Crystal record: PAlS3 (P3m1)

This crystal was derived from SbAlS3 (P3m1; itself a randomly generated crystal) by replacing Sb by P.

How was it computed?
We optimised the atoms and lattice with plane-wave PBE+D3(BJ) in VASP, keeping the symmetry. We then ran G0W0@PBE (VASP) on the result. For comparison we relaxed it with the machine-learned potential MACE-MPA-0+D3(BJ).

Computing times, on virtual CPUs of a shared server
Method | k-points | One run
PBE+D3(BJ) (VASP) | 7×7×3 | not given
r2SCAN+D3(BJ) (GPAW) | 7×7×3 | 1.9 min on 2 CPUs
HSE06@PBE (GPAW) | 4×4×2 | 1.6 min on 1 CPU
G0W0@PBE (VASP) | 4×4×1 | not given
G0W0@PBE (ABINIT) | 4×4×1 | not given
MACE-MPA-0+D3(BJ) | n/a | under 1 s on 1 CPU
One run is the wall time to compute the 5-atom cell from scratch, at fixed geometry with those k-points, plus any analysis of its bands, orbitals and charges, which differs between methods.

A machine-learned potential finds that this structure, once disturbed, distorts and gains at least 31 meV per atom. The G0W0@PBE k-mesh misses a band edge, which was reached by a step of 0.64 eV along the PBE+D3(BJ) bands. The formation energy's elemental references include orthorhombic P and the S8 molecule.

Where are the atoms?
The crystal is trigonal (P3m1). Its primitive cell in extended XYZ format, in Å:
5
Lattice="3.5406 0 0 -1.7703 3.0663 0 0 0 8.915" pbc="T T T"
Al 0 2.044 5.264
S 0 2.044 3.086
S 0 0 0.381
S 1.77 1.022 6.285
P 1.77 1.022 1.633

What does the calculation predict?
Band gap (eV): PBE+D3(BJ) gives 0.99, G0W0@PBE gives 1.48
Formation energy (eV/atom): PBE+D3(BJ) gives −0.545, MACE-MPA-0+D3(BJ) gives −0.515
Volume per atom (Å³): PBE+D3(BJ) gives 19.36, MACE-MPA-0+D3(BJ) gives 19.57
Long-wavelength refractive index: PBE+D3(BJ) gives 3.40
Highest TO phonon at Γ (cm⁻¹): PBE+D3(BJ) gives 544, MACE-MPA-0+D3(BJ) gives 478

In PBE+D3(BJ) the gap is indirect; the valence edge is mainly S p and P s; the conduction edge is mainly P p and S s.

What is known of its stability?
At 0 K, PBE+D3(BJ) finds it unstable against strain.